Relaxed surfaces of InS2Ga (Pnma)

Miller indices refer to the conventional cell with roughly a = 10.0 Å, b = 3.8 Å, c = 10.2 Å. A slab's termination, or an adsorbate's site, needn't be the most stable one. Unless it was free, the lattice is the bulk crystal's, which may come from another functional.

A (101) slab (8 Ga, 8 In and 16 S atoms), relaxed in r2SCAN+rVV10:
32
Lattice="3.7332 0 0 0 14.1474 0 0 0 27.3193" pbc="T T F"
S 2.8 12.14 7.036
S 0.933 1.07 7.809
S 2.8 4.259 8.06
Ga 0.933 12.847 8.09
In 0.933 7.899 8.699
Ga 0.933 5.304 8.909
In 2.8 1.89 9.222
S 2.8 9.427 9.254
In 0.933 12.421 10.743
S 0.933 5.099 11.184
Ga 2.8 9.02 11.638
Ga 2.8 1.414 11.789
S 0.933 10.237 12.219
In 2.8 6.478 12.269
S 2.8 13.32 12.285
S 0.933 2.178 12.991
S 2.8 5.034 14.328
S 0.933 8.04 15.035
In 0.933 0.735 15.05
S 2.8 11.122 15.1
Ga 0.933 5.798 15.531
Ga 0.933 12.339 15.682
S 2.8 2.113 16.136
In 2.8 8.938 16.576
In 0.933 5.322 18.097
S 0.933 11.933 18.065
Ga 2.8 1.908 18.41
In 2.8 13.461 18.62
Ga 2.8 8.512 19.23
S 0.933 2.953 19.259
S 2.8 6.142 19.51
S 0.933 9.22 20.283

A (100) slab (8 Ga, 8 In and 16 S atoms), relaxed in r2SCAN+rVV10:
32
Lattice="3.7332 0 0 0 10.1012 0 0 0 36.225" pbc="T T F"
S 2.8 5.516 6.962
Ga 0.933 5.504 8.186
S 0.933 7.211 9.8
In 0.933 3.507 10.004
In 2.8 6.943 11.461
S 2.8 2.802 11.596
S 2.8 9.42 12.075
Ga 2.8 4.754 12.906
Ga 0.933 9.765 13.44
S 0.933 4.4 14.254
In 0.933 1.911 14.776
S 0.933 7.866 14.763
S 2.8 2.183 16.47
In 2.8 8.133 16.46
S 2.8 5.672 17.084
Ga 2.8 0.284 17.781
Ga 0.933 5.334 18.444
S 0.933 0.621 19.141
In 0.933 3.082 19.765
S 0.933 7.234 19.755
In 2.8 6.962 21.449
S 2.8 2.816 21.462
S 2.8 9.45 21.971
Ga 2.8 4.715 22.785
Ga 0.933 9.805 23.319
S 0.933 4.37 24.15
S 0.933 7.852 24.629
In 0.933 1.892 24.764
In 2.8 8.557 26.221
S 2.8 2.16 26.425
Ga 2.8 0.453 28.039
S 0.933 0.465 29.263

A (001) slab (8 Ga, 8 In and 16 S atoms), relaxed in r2SCAN+rVV10:
32
Lattice="3.7332 0 0 0 9.9052 0 0 0 33.9366" pbc="T T F"
S 0.933 4.166 7.023
In 2.8 5.514 7.865
S 2.8 1.406 8.522
Ga 0.933 2.571 8.992
Ga 2.8 7.151 9.875
S 0.933 8.511 10.031
In 0.933 4.037 11.239
S 2.8 5.762 11.675
S 2.8 0.921 12.203
In 0.933 9.159 12.517
S 0.933 3.554 13.764
Ga 2.8 2.214 14.131
Ga 0.933 7.811 14.759
S 2.8 6.452 15.085
In 2.8 0.897 16.384
S 0.933 9.109 16.67
S 0.933 4.156 17.267
In 2.8 5.85 17.552
S 2.8 1.499 18.852
Ga 0.933 2.858 19.178
Ga 2.8 7.167 19.805
S 0.933 8.507 20.172
In 0.933 4.206 21.419
S 2.8 5.874 21.734
S 2.8 0.809 22.261
In 0.933 8.989 22.698
S 0.933 3.559 23.906
Ga 2.8 2.198 24.062
Ga 0.933 7.524 24.944
S 2.8 6.359 25.414
In 2.8 0.561 26.071
S 0.933 9.119 26.913

A (102) slab (12 Ga, 12 In and 24 S atoms), relaxed in r2SCAN+rVV10:
48
Lattice="3.7332 0 0 0 22.2371 0 0 0 27.5718" pbc="T T F"
In 0.933 4.451 6.982
S 2.8 6.433 7.292
S 2.8 1.529 7.582
In 0.933 22.16 7.685
S 2.8 18.591 8.466
Ga 2.8 8.072 8.625
Ga 0.933 19.87 8.869
S 0.933 15.501 9.167
S 0.933 9.234 9.271
S 2.8 12.386 9.358
S 0.933 3.7 9.833
Ga 2.8 2.377 9.94
Ga 0.933 13.364 10.192
In 2.8 16.701 10.276
S 0.933 20.707 10.989
In 2.8 0.188 11.442
In 0.933 9.13 11.881
S 2.8 10.749 12.275
S 2.8 5.479 12.55
Ga 2.8 17.072 12.85
In 0.933 13.763 12.877
Ga 0.933 6.774 12.975
S 0.933 2.54 13.521
S 0.933 18.2 13.704
S 2.8 21.686 13.868
S 2.8 15.108 14.051
Ga 2.8 10.874 14.596
Ga 0.933 0.577 14.722
In 2.8 3.886 14.694
S 0.933 12.169 15.022
S 0.933 6.899 15.297
In 2.8 8.518 15.691
In 0.933 17.461 16.13
S 2.8 19.178 16.582
In 0.933 0.947 17.296
Ga 2.8 4.285 17.38
Ga 0.933 15.271 17.631
S 2.8 13.949 17.738
S 0.933 5.263 18.214
S 2.8 8.415 18.301
S 2.8 2.147 18.405
Ga 2.8 20.016 18.703
Ga 0.933 9.577 18.947
S 0.933 21.295 19.106
In 2.8 17.726 19.887
S 0.933 16.119 19.99
S 0.933 11.216 20.28
In 2.8 13.197 20.589
